Relaxed structures from a DFT study of a stack of Al2O3 on As-terminated In0.5Ga0.5As(001)

They can include metastable forms and reference structures, such as a clean host or a free molecule. Learned potentials proposed many of the starting structures, and made any amorphous part.

A periodic cell (Al58As56Ga24H4In24O81), relaxed in r2SCAN:
247
Lattice="11.849 0 0 0 11.7451 0 -0.5169 -0.4714 31.2563" pbc="T T T"
As 0.933 0.738 0.222
As 7.944 2.071 0.24
As 4.135 4.706 0.202
As 8.118 7.739 0.257
As 10.649 4.832 0.402
H 5.243 5.729 0.398
As 0.671 6.5 0.498
As 3.471 9.353 0.634
As 9.602 9.699 0.641
In 11.804 2.754 1.567
In 5.792 8.718 1.561
Ga 2.65 11.467 1.605
Ga 8.523 0.003 1.749
In 5.721 2.939 1.688
Ga 2.624 5.71 1.905
Ga 9.006 5.937 1.861
In 11.692 8.608 1.889
As 4.106 1.302 3.016
As 10.085 1.384 3.113
As 7.388 4.415 3.115
As 4.185 7.187 3.185
As 7.255 10.171 3.214
As 1.418 4.112 3.302
As 1.397 10.132 3.307
As 10.136 7.282 3.518
Ga 8.691 2.829 4.581
In 5.657 11.663 4.646
Ga 2.849 2.72 4.681
In 5.716 5.716 4.698
Ga 2.809 8.637 4.68
In 11.589 11.618 4.674
In 11.721 5.641 4.783
Ga 8.653 8.749 4.773
As 1.424 1.291 6.133
As 7.324 1.361 6.084
As 4.128 10.149 6.148
As 4.171 4.199 6.17
As 10.024 4.226 6.164
As 1.457 7.182 6.172
As 7.287 7.226 6.168
As 10.04 10.178 6.209
Ga 8.67 -0.089 7.607
In 11.677 2.774 7.604
Ga 2.796 5.697 7.607
Ga 8.673 5.749 7.607
In 11.668 8.654 7.623
Ga 2.762 11.582 7.63
In 5.766 2.768 7.655
In 5.718 8.7 7.654
As 4.144 1.298 9.106
As 10.061 1.328 9.074
As 1.41 4.265 9.074
As 7.329 4.29 9.103
As 4.131 7.172 9.074
As 10.042 7.199 9.089
As 1.409 10.123 9.106
As 7.334 10.182 9.093
Ga 2.778 2.799 10.533
Ga 8.722 2.817 10.524
In 11.624 5.7 10.55
Ga 2.767 8.613 10.547
In 5.753 -0.137 10.615
In 11.652 -0.138 10.555
In 5.701 5.733 10.585
Ga 8.691 8.705 10.559
As 1.384 1.379 11.994
As 7.367 1.405 12.023
As 1.362 7.165 12.009
As 7.304 7.225 12.012
As 4.176 10.043 11.997
As 10.075 10.159 12.047
As 4.121 4.235 12.061
As 10.074 4.204 12.053
Ga 2.789 -0.162 13.306
Ga 8.657 5.709 13.406
Ga 8.759 -0.022 13.483
Ga 2.671 5.666 13.486
In -0.19 8.651 13.513
In -0.167 2.786 13.606
In 5.794 2.839 13.562
In 5.749 8.637 13.603
As 4.136 1.242 14.789
As 1.425 10.248 14.822
As 4.004 7.109 14.938
As 9.967 7.137 14.875
As 7.412 10.271 14.892
As 10.125 1.335 15.148
As 1.387 4.245 15.144
As 7.318 4.419 15.058
Ga 8.781 8.779 16.316
Ga 2.848 8.856 16.276
In 5.622 -0.206 16.371
Ga 2.781 2.518 16.411
Ga 8.697 2.926 16.466
In 11.524 5.783 16.485
In -0.092 -0.236 16.623
In 5.518 5.717 16.582
As 0.753 7.971 17.505
As 6.582 7.972 17.511
H 8.42 0.323 17.735
As 2.12 0.582 17.789
As 7.315 1.363 17.765
As 4.559 3.51 17.759
As 10.638 9.46 17.931
As 4.665 9.599 17.867
As 9.982 4.511 18.243
H 1.077 7.68 18.957
Al 3.005 3.965 19.436
O 9.61 -0.232 19.738
O 1.404 4.678 19.747
O 6.878 5.904 19.821
Al -0.169 3.76 19.858
Al 6.92 7.854 19.904
O -0.002 1.974 19.963
Al 8.633 5.717 19.969
Al 1.574 1.07 20.082
Al 7.468 1.756 20.191
O 6.943 9.628 20.181
O 4.525 0.371 20.311
O 8.774 7.493 20.397
Al 10.405 1.062 20.497
O 9.136 2.345 20.519
Al 8.336 10.68 20.513
O 3.821 5.176 20.554
Al 5.631 10.837 20.619
O 2.743 2.513 20.651
O 6.103 2.811 20.704
Al 4.502 1.985 20.753
Al 5.475 5.759 20.873
O 7.132 0.179 20.951
Al 2.13 5.856 21.036
O 5.456 7.527 21.082
O 1.146 -0.104 21.285
O 2.636 7.533 21.403
O 11.146 3.88 21.586
O 8.741 4.969 21.6
O 0.386 6.405 21.594
Al 9.851 8.254 21.653
O -0.3 8.908 21.84
O 9.133 9.88 21.875
Al 9.339 3.335 22.014
Al 4.146 8.331 22.005
O 4.738 10.049 22.009
O 10.502 0.75 22.277
O 6.24 5.143 22.403
Al 1.084 7.866 22.386
Al 0.659 10.416 22.369
O 4.417 2.67 22.493
Al 6.182 3.342 22.458
O 1.987 4.777 22.495
O 7.799 2.563 22.643
Al 0.186 5.004 22.624
Al 2.714 3.21 22.735
Al 7.927 5.912 22.917
O 9.296 7.172 22.983
O 1.94 9.409 23.031
Al 9.742 10.86 23.215
Al 11.415 1.853 23.336
O 1.243 2.431 23.303
Al 4.799 10.986 23.573
O 5.895 0.755 23.741
O 10.104 3.01 23.673
O 4.109 7.727 23.71
O 11.416 10.739 23.818
O 8.477 0.031 24.007
Al 7.477 1.488 24.011
O 3.537 0.523 24.11
O 1.24 7.304 24.084
O 7.098 7.076 24.218
O 6.118 3.159 24.308
O -0.402 5.18 24.312
Al 4.639 1.949 24.428
O 8.316 4.865 24.381
O 6.141 10.016 24.364
O 9.066 9.447 24.525
O 3.227 3.305 24.609
Al 8.819 7.725 24.619
Al 2.589 8.574 24.558
Al 5.402 7.192 24.776
O 3.774 9.975 24.844
Al 9.961 4.305 24.899
O -0.03 1.407 25.015
Al 7.722 10.454 24.956
Al 6.685 4.63 25.106
Al 1.53 2.397 25.205
O 5.124 5.487 25.262
Al 0.827 6.083 25.315
Al -0.126 -0.283 25.399
Al 3.026 -0.292 25.666
O 7.902 1.668 25.805
Al 3.611 4.619 25.802
O 2.487 5.905 25.933
O 1.362 10.743 25.932
O 9.579 6.967 25.954
Al 5.326 9.853 25.985
O 0.984 3.694 26.233
O 2.462 1.307 26.277
O 4.945 1.973 26.255
O 5.336 8.094 26.309
O 2.246 8.44 26.318
O 9.864 3.459 26.445
O 10.32 0.035 26.48
Al 9.534 1.667 26.596
O 7.117 10.258 26.592
Al 6.56 2.327 26.764
O 6.824 4.091 26.752
O 0.308 6.707 26.899
O 4.421 11.115 26.874
Al 10.598 7.544 27.239
O 11.154 9.245 27.26
Al 1.147 9.554 27.339
O 3.519 3.857 27.445
Al 3.506 2.037 27.532
Al 2.155 6.981 27.471
Al 1.109 3.659 27.972
Al 5.216 7.618 28.043
Al 10.631 10.817 27.988
O 3.844 6.525 28.244
Al 9.698 3.706 28.3
Al 6.763 4.845 28.347
Al 7.696 10.016 28.257
O 9.385 1.93 28.368
O 6.904 2.02 28.429
O 6.598 6.58 28.42
O 8.413 8.462 28.368
O 0.471 11.127 28.37
O 1.857 2.132 28.611
Al 4.756 11.217 28.641
O 11.359 4.102 28.681
O 1.69 5.293 28.696
O 1.78 8.442 28.658
O 9.055 11.112 28.72
O 8.471 4.91 28.759
O 10.351 6.754 28.831
O 4.71 9.157 28.777
O 4.458 1.337 28.896
Al 3.625 4.89 28.972
O 6.551 11.17 29.009
Al 8.448 6.857 29.094
Al 8.006 0.804 29.207
O 5.429 4.096 29.214
O 2.98 11.036 29.178
Al 1.557 0.459 29.345
Al -0.078 5.729 29.35
Al 3.066 9.273 29.582
Al 5.673 2.353 29.702
H 9.513 9.431 30.47

A periodic cell (Al58As56Ga24H4In24O81), relaxed in HSE06:
247
Lattice="11.849 0 0 0 11.7451 0 -0.5169 -0.4714 31.2563" pbc="T T T"
As 0.93 0.737 0.221
As 7.95 2.077 0.237
As 4.152 4.715 0.198
As 8.118 7.745 0.268
As 10.653 4.829 0.393
H 5.254 5.745 0.393
As 0.662 6.495 0.492
As 3.462 9.339 0.636
As 9.597 9.692 0.649
In 11.808 2.755 1.562
In 5.79 8.726 1.556
Ga 2.656 11.469 1.598
Ga 8.523 0.005 1.748
In 5.717 2.94 1.68
Ga 2.626 5.717 1.892
Ga 9.007 5.931 1.856
In 11.693 8.606 1.88
As 4.112 1.303 3.012
As 10.091 1.387 3.107
As 7.384 4.41 3.107
As 4.191 7.192 3.175
As 7.25 10.174 3.207
As 1.415 4.12 3.291
As 1.393 10.132 3.295
As 10.142 7.281 3.509
Ga 8.692 2.83 4.577
In 5.658 11.664 4.644
Ga 2.847 2.724 4.674
In 5.717 5.718 4.687
Ga 2.808 8.639 4.672
In 11.591 11.617 4.665
In 11.722 5.645 4.777
Ga 8.653 8.749 4.766
As 1.417 1.294 6.126
As 7.32 1.363 6.081
As 4.131 10.152 6.143
As 4.175 4.204 6.161
As 10.029 4.229 6.159
As 1.452 7.186 6.168
As 7.283 7.226 6.161
As 10.045 10.181 6.201
Ga 8.671 -0.087 7.604
In 5.765 2.773 7.649
In 11.676 2.776 7.6
Ga 2.796 5.701 7.603
Ga 8.675 5.752 7.604
In 5.718 8.702 7.647
In 11.667 8.658 7.618
Ga 2.761 11.587 7.627
As 4.148 1.304 9.102
As 10.065 1.332 9.071
As 1.405 4.268 9.07
As 7.324 4.293 9.1
As 4.135 7.177 9.072
As 10.046 7.205 9.087
As 1.403 10.128 9.104
As 7.329 10.183 9.089
Ga 2.778 2.805 10.533
Ga 8.72 2.82 10.523
In 11.625 5.706 10.547
Ga 2.767 8.619 10.545
In 5.753 -0.132 10.608
In 11.651 -0.134 10.554
In 5.7 5.737 10.582
Ga 8.691 8.709 10.559
As 1.379 1.385 11.994
As 7.361 1.407 12.023
As 10.077 4.211 12.05
As 1.359 7.17 12.009
As 7.298 7.23 12.011
As 4.181 10.052 11.995
As 10.078 10.164 12.049
As 4.126 4.242 12.062
Ga 2.791 -0.153 13.305
Ga 8.653 5.713 13.405
Ga 8.757 -0.018 13.486
Ga 2.672 5.674 13.489
In -0.189 8.656 13.513
In -0.17 2.793 13.604
In 5.792 2.842 13.561
In 5.747 8.643 13.601
As 4.136 1.253 14.796
As 1.425 10.252 14.82
As 4.009 7.121 14.942
As 9.969 7.143 14.874
As 7.4 10.275 14.895
As 10.128 1.344 15.148
As 1.377 4.254 15.144
As 7.311 4.422 15.06
Ga 8.779 8.785 16.31
Ga 2.847 8.866 16.282
In 5.619 -0.195 16.374
Ga 2.774 2.533 16.414
Ga 8.699 2.936 16.471
In 11.52 5.794 16.487
In -0.084 -0.224 16.61
In 5.514 5.723 16.581
As 0.737 7.989 17.493
As 6.574 7.978 17.511
H 8.426 0.328 17.733
As 2.129 0.578 17.785
As 7.318 1.365 17.766
As 4.567 3.512 17.758
As 10.639 9.479 17.911
As 4.677 9.605 17.865
As 9.992 4.512 18.248
H 1.057 7.696 18.945
Al 3.013 3.956 19.447
O 9.603 -0.227 19.744
O 1.414 4.667 19.757
O 6.883 5.908 19.83
Al -0.161 3.753 19.868
Al 6.919 7.852 19.907
O -0.002 1.966 19.967
Al 8.637 5.72 19.977
Al 1.571 1.056 20.082
Al 7.47 1.748 20.194
O 6.945 9.624 20.19
O 4.524 0.359 20.319
O 8.778 7.494 20.4
Al 10.403 1.06 20.505
O 9.136 2.344 20.524
Al 8.335 10.68 20.515
O 3.828 5.17 20.562
Al 5.63 10.829 20.623
O 2.751 2.502 20.66
O 6.103 2.797 20.711
Al 4.506 1.969 20.764
O 7.128 0.172 20.949
Al 5.481 5.756 20.879
Al 2.139 5.845 21.047
O 5.457 7.521 21.089
O 1.129 -0.119 21.28
O 2.64 7.525 21.408
O 11.153 3.872 21.593
O 8.748 4.966 21.605
O 0.4 6.389 21.604
Al 9.84 8.255 21.663
O -0.308 8.889 21.848
O 9.137 9.885 21.876
Al 9.342 3.331 22.018
Al 4.147 8.326 22.011
O 4.739 10.043 22.016
O 10.502 0.75 22.282
O 6.247 5.132 22.404
Al 1.086 7.855 22.387
Al 0.644 10.403 22.368
O 4.423 2.659 22.499
Al 6.186 3.332 22.462
O 1.999 4.766 22.502
O 7.802 2.557 22.648
Al 0.201 4.988 22.633
Al 2.722 3.199 22.733
Al 7.929 5.898 22.922
O 9.271 7.175 22.985
O 1.93 9.402 23.029
Al 9.734 10.857 23.224
Al 11.423 1.852 23.331
O 1.248 2.432 23.3
Al 4.797 10.982 23.581
O 10.112 3.007 23.673
O 4.107 7.727 23.716
O 5.897 0.751 23.753
O 11.408 10.733 23.82
O 8.471 0.027 24.018
Al 7.476 1.488 24.019
O 3.545 0.517 24.116
O 1.242 7.3 24.085
O 7.088 7.045 24.24
O 6.125 3.156 24.312
O -0.395 5.173 24.319
Al 4.642 1.944 24.435
O 8.324 4.858 24.384
O 6.131 10.01 24.372
O 9.044 9.442 24.518
O 3.229 3.297 24.609
Al 8.804 7.72 24.623
Al 2.582 8.572 24.556
Al 5.39 7.182 24.784
O 3.767 9.971 24.847
Al 9.968 4.293 24.898
O -0.012 1.399 25
Al 7.71 10.452 24.957
Al 6.681 4.64 25.098
Al 1.54 2.389 25.201
O 5.11 5.477 25.259
Al 0.825 6.092 25.32
Al -0.122 -0.282 25.397
Al 3.028 -0.295 25.669
O 7.902 1.67 25.809
Al 3.598 4.61 25.804
O 2.48 5.901 25.939
O 1.362 10.742 25.934
O 9.582 6.986 25.954
Al 5.32 9.844 25.99
O 0.998 3.68 26.233
O 2.468 1.302 26.277
O 4.946 1.978 26.258
O 5.328 8.087 26.314
O 2.232 8.436 26.311
O 9.867 3.454 26.447
O 10.335 0.052 26.484
Al 9.527 1.67 26.606
O 7.111 10.247 26.592
O 6.822 4.104 26.746
Al 6.559 2.341 26.756
O 0.305 6.708 26.906
O 4.42 11.109 26.873
Al 10.596 7.55 27.242
O 11.153 9.25 27.265
Al 1.144 9.553 27.338
O 3.514 3.854 27.447
Al 3.506 2.035 27.532
Al 2.155 6.984 27.47
Al 1.119 3.655 27.97
Al 5.212 7.615 28.049
Al 10.637 10.825 27.987
O 3.839 6.525 28.247
Al 9.699 3.709 28.304
Al 6.763 4.848 28.345
Al 7.697 10.017 28.254
O 9.381 1.936 28.372
O 6.905 2.024 28.419
O 6.594 6.582 28.429
O 8.408 8.465 28.38
O 0.477 11.122 28.374
O 1.862 2.126 28.611
Al 4.759 11.218 28.637
O 11.364 4.1 28.671
O 1.691 5.286 28.699
O 1.789 8.447 28.651
O 9.055 11.116 28.707
O 8.469 4.914 28.755
O 10.348 6.754 28.829
O 4.713 9.156 28.779
O 4.462 1.336 28.893
Al 3.621 4.888 28.969
O 6.554 11.172 29.004
Al 8.446 6.861 29.099
Al 8.001 0.805 29.199
O 5.431 4.095 29.209
O 2.99 11.038 29.186
Al 1.563 0.455 29.347
Al -0.079 5.727 29.338
Al 3.07 9.275 29.582
Al 5.677 2.353 29.691
H 9.492 9.435 30.475
